Relaxed structures: IrGe on InGaAs2(110)

The contact is strained to fit the semiconductor's face, in one or more orientations, and the learned potential PET-MAD chose the terminations. DFT then relaxed each cell, with the semiconductor's middle held.

A periodic cell with two interfaces (As52Ga28Ge47In25Ir46), relaxed in r2SCAN:
198
Lattice="0 5.9201 0 -16.6166 0 0 8.1383 2.144 41.8877" pbc="T T T"
As -14.54 1.363 1.038
As -10.385 1.363 1.038
As -6.231 1.363 1.038
As -2.077 1.363 1.038
Ga -12.462 5.92 1.038
Ga -8.308 5.92 1.038
Ga -4.154 5.92 1.038
Ga 0 5.92 1.038
In -14.54 2.96 3.116
In -10.385 2.96 3.116
In -6.231 2.96 3.116
In -2.077 2.96 3.116
As -12.462 4.557 3.116
As -8.308 4.557 3.116
As -4.154 4.557 3.116
As 0 4.557 3.116
As -14.54 1.363 5.193
As -10.385 1.363 5.193
As -6.231 1.363 5.193
As -2.077 1.363 5.193
Ga -12.462 5.92 5.193
Ga -8.308 5.92 5.193
Ga -4.154 5.92 5.193
Ga 0 5.92 5.193
As -4.159 4.546 7.239
In -14.532 2.938 7.29
In -2.081 2.95 7.289
In -10.405 2.952 7.285
In -6.246 2.967 7.271
As 0.001 4.526 7.251
As -12.465 4.561 7.278
As -8.334 4.558 7.26
As -14.552 1.274 9.347
As -6.245 1.322 9.323
Ga -4.11 5.934 9.271
Ga -0.036 5.871 9.312
Ga -8.359 5.963 9.291
As -10.407 1.43 9.429
As -2.059 1.353 9.384
Ga -12.435 5.904 9.363
In -6.356 3.058 11.246
As -4.127 4.434 11.208
As -0.16 4.338 11.319
In 2.047 2.859 11.399
As -12.516 4.537 11.424
As -8.324 4.768 11.409
In -10.33 3.06 11.541
In -2.219 2.626 11.695
Ga 0.55 4.969 13.503
Ga -4.489 4.834 13.571
Ga -12.66 5.711 13.598
Ga -7.875 5.984 13.618
As 2.494 1.718 13.732
As -9.486 1.972 13.834
As -5.936 2.821 13.87
As -2.132 1.507 14.155
Ir -6.489 4.967 15.307
Ir 1.77 5.613 15.364
Ir -3.479 5.723 15.543
Ge -0.029 1.25 15.636
Ge -5.402 1.303 15.649
Ge -8.237 3.334 15.551
Ge 2.882 3.293 15.582
Ge -2.515 3.461 15.703
Ir -11.917 4.936 15.741
Ge -10.776 1.123 15.76
Ir -12.005 2.576 17.323
Ge -4.694 4.38 17.322
Ge 0.831 4.373 17.346
Ge -7.449 6.219 17.314
Ir 1.782 2.04 17.366
Ir -9.207 2.076 17.401
Ir -3.698 2.083 17.388
Ir -0.928 2.606 17.407
Ir -6.494 2.667 17.367
Ge -10.244 4.346 17.373
Ge -13.095 6.248 17.389
Ge -1.988 6.231 17.433
Ge -10.948 1.372 19.232
Ge 2.878 3.26 19.221
Ir -11.962 4.974 19.186
Ir -6.389 5.036 19.21
Ir -0.864 5.003 19.166
Ir -9.17 5.574 19.153
Ir -3.678 5.605 19.241
Ge -5.414 1.44 19.25
Ge 0.179 1.364 19.335
Ge -8.097 3.316 19.316
Ge -2.653 3.318 19.257
Ir 1.905 5.567 19.261
Ir -9.201 2.031 21.062
Ir 1.909 2.045 21.137
Ir -3.656 2.055 21.106
Ir -11.967 2.605 21.102
Ir -0.898 2.645 21.106
Ge 0.854 4.34 21.111
Ge -10.212 4.351 21.055
Ge -4.657 4.373 21.136
Ge -7.425 6.243 21.085
Ge -1.9 6.234 21.075
Ge 3.652 6.198 21.082
Ir -6.416 2.631 21.151
Ge 0.159 1.395 22.95
Ir -9.162 5.579 22.917
Ge -10.913 1.4 22.952
Ge -5.369 1.387 22.997
Ge -8.172 3.272 22.951
Ge -2.631 3.296 22.96
Ge 2.923 3.283 22.988
Ir -11.916 5.015 22.971
Ir -6.402 5.018 22.968
Ir -0.844 5.024 22.976
Ir -3.607 5.601 22.997
Ir 1.931 5.571 22.96
Ir -9.231 2.06 24.816
Ir -3.651 2.071 24.831
Ir -6.436 2.643 24.838
Ir 4.639 2.627 24.815
Ir -0.866 2.651 24.801
Ge -10.197 4.373 24.82
Ge -4.673 4.366 24.836
Ge 0.891 4.374 24.848
Ge -7.465 6.282 24.78
Ge -1.882 6.26 24.847
Ge 3.621 6.252 24.802
Ir 1.868 2.023 24.861
Ge -2.577 3.335 26.59
Ir -6.436 5.024 26.639
Ir 4.635 5.033 26.642
Ge -10.961 1.42 26.708
Ge 0.138 1.407 26.677
Ge -8.141 3.298 26.664
Ge 2.946 3.274 26.67
Ir -9.198 5.635 26.683
Ir -3.662 5.696 26.685
Ge -5.43 1.469 26.765
Ir -0.864 5.018 26.766
Ir 1.863 5.538 26.812
Ge -10.208 4.339 28.417
Ge -4.741 4.387 28.387
Ge -7.516 6.337 28.425
Ir -9.266 2.129 28.524
Ge 3.556 6.347 28.458
Ir -3.628 2.194 28.567
Ir 1.76 2.171 28.611
Ir -0.937 2.597 28.631
Ir 4.536 2.656 28.582
Ge -2.107 6.139 28.606
As 0.677 4.472 28.749
Ir -6.464 2.64 28.808
As -2.423 3.954 29.974
As 4.642 4.707 30.131
As -6.452 4.88 30.122
Ga 0.213 6.844 30.114
Ga -5.048 7.243 30.351
In 5.775 7.243 30.618
Ga -8.23 2.735 30.694
Ga 2.768 2.796 30.774
In -9.791 4.437 32.152
In 2.109 4.884 32.355
As 3.79 7.045 32.428
In -2.232 4.976 32.464
As -0.054 6.464 32.539
As -8.502 6.831 32.542
As -4.265 6.698 32.637
In -6.411 5.241 32.817
Ga -0.114 2.09 34.566
Ga 3.954 2.176 34.63
As -2.213 3.47 34.604
As 1.906 3.526 34.638
As 6.006 3.587 34.563
Ga -8.624 2.138 34.67
Ga -4.301 2.174 34.656
As -6.455 3.421 34.657
In -6.401 5.104 36.695
In -2.247 5.104 36.695
In 1.907 5.104 36.695
In 6.061 5.104 36.695
As -8.478 6.701 36.695
As -4.324 6.701 36.695
As -0.17 6.701 36.695
As 3.984 6.701 36.695
Ga -8.478 2.144 38.772
Ga -4.324 2.144 38.772
Ga -0.17 2.144 38.772
Ga 3.984 2.144 38.772
As -6.401 3.507 38.772
As -2.247 3.507 38.772
As 1.907 3.507 38.772
As 6.061 3.507 38.772
In -6.401 5.104 40.849
In -2.247 5.104 40.849
In 1.907 5.104 40.849
In 6.061 5.104 40.849
As -8.478 6.701 40.849
As -4.324 6.701 40.849
As -0.17 6.701 40.849
As 3.984 6.701 40.849

A periodic cell with two interfaces (As39Ga18Ge36In21Ir35), relaxed in r2SCAN:
149
Lattice="0 5.9201 0 -12.4624 0 0 4.963 3.085 42.6206" pbc="T T T"
As -10.385 1.363 1.038
As -6.231 1.363 1.038
As -2.077 1.363 1.038
Ga -8.308 5.92 1.038
Ga -4.154 5.92 1.038
Ga 0 5.92 1.038
In -10.385 2.96 3.116
In -6.231 2.96 3.116
In -2.077 2.96 3.116
As -8.308 4.557 3.116
As -4.154 4.557 3.116
As 0 4.557 3.116
As -10.385 1.363 5.193
As -6.231 1.363 5.193
As -2.077 1.363 5.193
Ga -8.308 5.92 5.193
Ga -4.154 5.92 5.193
Ga 0 5.92 5.193
In -2.055 3.03 7.23
As -4.187 4.55 7.227
In -10.384 2.947 7.288
In -6.259 2.93 7.294
As -8.311 4.542 7.271
As 0.035 4.581 7.319
As -2.04 1.337 9.222
Ga -4.164 5.99 9.225
Ga -8.393 5.892 9.347
As -10.38 1.41 9.406
As -6.303 1.354 9.394
Ga 0.026 5.93 9.441
As -4.058 4.396 11.063
In -6.298 3.148 11.357
In -2.185 2.529 11.494
As -8.341 4.832 11.641
In -9.685 2.278 11.845
As -0.135 5.305 11.991
Ge 0.6 1.986 13.395
Ge -3.506 4.873 13.392
Ge -10.416 5.127 13.356
Ir -1.711 6.623 13.468
Ge -6.097 1.748 13.586
Ir -1.164 3.753 13.635
Ir -8.296 6.575 13.555
Ge -2.767 2.454 15.007
Ir -5.022 3.589 14.966
Ge -6.767 5.303 15.012
Ir -4.417 6.559 14.962
Ge -8.916 2.491 15.082
Ir 1.313 3.627 15.178
Ge -0.404 5.517 15.263
Ir -10.656 6.574 15.348
Ir -1.37 3.665 16.678
Ir -8.081 6.565 16.727
Ge -5.806 1.739 16.755
Ir -7.485 3.588 16.759
Ge -3.674 4.765 16.782
Ir -1.96 6.615 16.772
Ge 0.294 1.858 16.855
Ge -9.712 4.728 16.858
Ir 1.203 3.644 18.413
Ir 1.815 6.579 18.413
Ge -8.924 2.464 18.468
Ge -2.742 2.533 18.477
Ir -5.029 3.628 18.489
Ge -6.709 5.474 18.488
Ge -0.519 5.472 18.486
Ir -4.411 6.599 18.492
Ge -5.83 1.771 20.208
Ge 0.418 1.789 20.195
Ir -7.553 3.587 20.169
Ir -1.299 3.607 20.152
Ge -9.878 4.72 20.202
Ge -3.62 4.744 20.2
Ir -8.133 6.546 20.192
Ir -1.897 6.566 20.187
Ge -8.96 2.542 21.902
Ge -2.681 2.513 21.888
Ge -6.725 5.432 21.882
Ge -0.496 5.496 21.905
Ir -4.397 6.593 21.948
Ir 1.822 6.613 21.9
Ir -5.018 3.623 21.966
Ir 1.183 3.649 21.971
Ir -8.146 6.595 23.545
Ge -5.912 1.794 23.557
Ge 0.407 1.775 23.603
Ir -1.298 3.651 23.629
Ge -3.539 4.782 23.579
Ge 2.638 4.755 23.602
Ir -7.577 3.65 23.674
Ir -1.854 6.619 23.69
Ge -2.832 2.532 25.159
Ir -5.071 3.636 25.17
Ir -4.409 6.588 25.174
Ge -8.897 2.365 25.324
Ir 1.172 3.622 25.303
Ge -6.737 5.541 25.316
Ge -0.482 5.414 25.359
Ir 1.848 6.594 25.351
Ge 2.747 4.778 26.824
Ir -7.514 3.588 26.928
Ir -1.917 6.68 26.919
Ge 0.355 1.962 26.966
Ir -1.607 3.62 26.959
Ge -3.791 4.971 27.036
Ge -5.55 7.873 27.004
Ir -7.899 6.515 27.332
As -3.192 2.255 28.429
In -5.919 5.195 28.608
In -0.583 5.327 28.807
As -8.378 2.388 28.905
As 1.568 2.408 29.155
In 2.322 5.765 29.227
Ga -3.283 3.01 30.925
As -5.45 4.345 31.056
As -1.227 4.423 31.191
Ga -7.586 3.118 31.269
Ga 0.903 3.189 31.442
As 2.926 4.594 31.465
In -5.413 5.996 33.14
As -3.368 7.652 33.129
In -1.315 6.049 33.247
As -7.458 7.644 33.302
As 0.771 7.63 33.381
In 2.899 6.165 33.494
Ga -3.363 3.052 35.297
As -5.398 4.479 35.303
As -1.306 4.457 35.335
Ga -7.45 3.104 35.364
Ga 0.77 3.115 35.394
As 2.892 4.409 35.407
In -5.422 6.045 37.428
In -1.268 6.045 37.428
In 2.886 6.045 37.428
As -7.499 7.642 37.428
As -3.345 7.642 37.428
As 0.809 7.642 37.428
Ga -7.499 3.085 39.505
Ga -3.345 3.085 39.505
Ga 0.809 3.085 39.505
As -5.422 4.448 39.505
As -1.268 4.448 39.505
As 2.886 4.448 39.505
In -5.422 6.045 41.582
In -1.268 6.045 41.582
In 2.886 6.045 41.582
As -7.499 7.642 41.582
As -3.345 7.642 41.582
As 0.809 7.642 41.582

A periodic cell with two interfaces (As42Ga21Ge32In21Ir28), relaxed in r2SCAN:
144
Lattice="0 5.9201 0 -12.4624 0 0 0.5688 0.1459 41.6542" pbc="T T T"
As -10.385 1.363 1.038
As -6.231 1.363 1.038
As -2.077 1.363 1.038
Ga -8.308 5.92 1.038
Ga -4.154 5.92 1.038
Ga 0 5.92 1.038
In -10.385 2.96 3.116
In -6.231 2.96 3.116
In -2.077 2.96 3.116
As -8.308 4.557 3.116
As -4.154 4.557 3.116
As 0 4.557 3.116
As -10.385 1.363 5.193
As -6.231 1.363 5.193
As -2.077 1.363 5.193
Ga -8.308 5.92 5.193
Ga -4.154 5.92 5.193
Ga 0 5.92 5.193
As 0.001 4.534 7.221
In -6.243 2.923 7.322
In -10.358 2.963 7.268
In -2.105 2.971 7.268
As -8.288 4.558 7.28
As -4.187 4.561 7.275
Ga -0.005 5.946 9.234
As -10.355 1.329 9.322
As -2.099 1.355 9.335
Ga -4.184 5.93 9.346
Ga -8.288 5.854 9.402
As -6.257 1.381 9.476
As 0.018 4.504 11.211
In -10.301 2.997 11.333
In -2.09 2.972 11.395
As -4.189 4.544 11.405
As -8.308 4.678 11.604
In -6.279 2.934 11.653
Ga -0.132 5.884 13.19
As -2.053 1.41 13.513
As -10.685 1.471 13.529
Ga -3.961 5.799 13.493
Ga -8.635 0.168 13.884
As -5.8 1.77 14.143
Ge -0.523 4.162 14.939
Ge -7.066 4.436 15.002
Ge -10.084 3.212 15.232
Ge -4.141 3.172 15.347
Ir -7.842 2.211 15.463
Ir -10.984 5.479 15.505
Ir -1.846 2.411 15.708
Ir -4.931 5.449 15.699
Ge -2.671 0.14 16.439
Ge -8.859 0.081 16.596
Ge -0.009 1.216 16.774
Ge -6.328 1.17 17.063
Ir -10.15 1.921 17.289
Ir -0.813 4.802 17.294
Ir -4.004 1.858 17.45
Ir -7.072 4.719 17.503
Ge -10.959 4.252 17.898
Ge -4.735 4.178 17.998
Ge -2.21 3.136 18.481
Ge -8.545 3.114 18.65
Ir 0.136 2.497 18.921
Ir -2.969 5.445 19.041
Ir -6.173 2.496 19.105
Ir -9.295 5.468 19.152
Ge -0.639 0.183 19.496
Ge -6.957 0.196 19.689
Ge -4.395 1.218 20.126
Ge -10.727 1.238 20.22
Ir -2.052 1.842 20.621
Ir -5.161 4.846 20.657
Ir -8.388 1.852 20.759
Ir -11.494 4.834 20.787
Ge -2.834 4.163 21.186
Ge -9.166 4.167 21.34
Ge -6.597 3.19 21.64
Ge -0.423 3.119 21.846
Ir -4.291 2.5 22.261
Ir -10.577 2.474 22.38
Ir -7.364 5.438 22.368
Ir -1.229 5.37 22.508
Ge -5.016 0.12 22.832
Ge -11.301 0.093 22.945
Ge -8.829 1.166 23.362
Ge -2.586 1.23 23.355
Ir -6.501 1.911 23.819
Ir -0.263 1.778 24.026
Ir -9.502 4.793 24.12
Ir -3.441 4.846 24.276
Ge -7.157 4.266 24.539
Ge -1.085 4.163 24.686
Ge -4.718 2.986 24.985
Ge -10.94 3.065 24.971
Ir -8.677 2.355 25.552
Ir -2.528 2.296 25.658
Ir -11.696 5.288 25.883
Ge -9.438 0.156 26.221
Ge -6.651 1.173 26.159
Ge -3.513 0.217 26.269
Ge -0.553 1.177 26.401
Ir -5.683 4.916 26.432
In -9.644 2.918 27.978
As -7.74 4.945 27.964
In -5.689 2.809 28.104
In -1.708 3.1 28.129
As -11.858 4.424 28.151
As -3.729 4.812 28.364
Ga -11.888 5.977 30.118
Ga -7.712 0.131 30.212
As -9.802 1.444 30.154
As -1.51 1.482 30.21
Ga -3.617 0.228 30.399
As -5.693 1.562 30.361
In -9.835 3.077 32.227
In -1.472 3.091 32.283
As -11.884 4.713 32.272
As -7.778 4.715 32.305
In -5.683 3.196 32.404
As -3.559 4.699 32.381
Ga -11.883 0.138 34.373
Ga -7.765 0.153 34.385
Ga -3.567 0.163 34.415
As -9.825 1.529 34.358
As -5.668 1.496 34.392
As -1.492 1.515 34.382
In -9.817 3.106 36.461
In -5.662 3.106 36.461
In -1.508 3.106 36.461
As -11.894 4.703 36.461
As -7.74 4.703 36.461
As -3.585 4.703 36.461
Ga -11.894 0.146 38.539
Ga -7.74 0.146 38.539
Ga -3.585 0.146 38.539
As -9.817 1.509 38.539
As -5.662 1.509 38.539
As -1.508 1.509 38.539
In -9.817 3.106 40.616
In -5.662 3.106 40.616
In -1.508 3.106 40.616
As -11.894 4.703 40.616
As -7.74 4.703 40.616
As -3.585 4.703 40.616
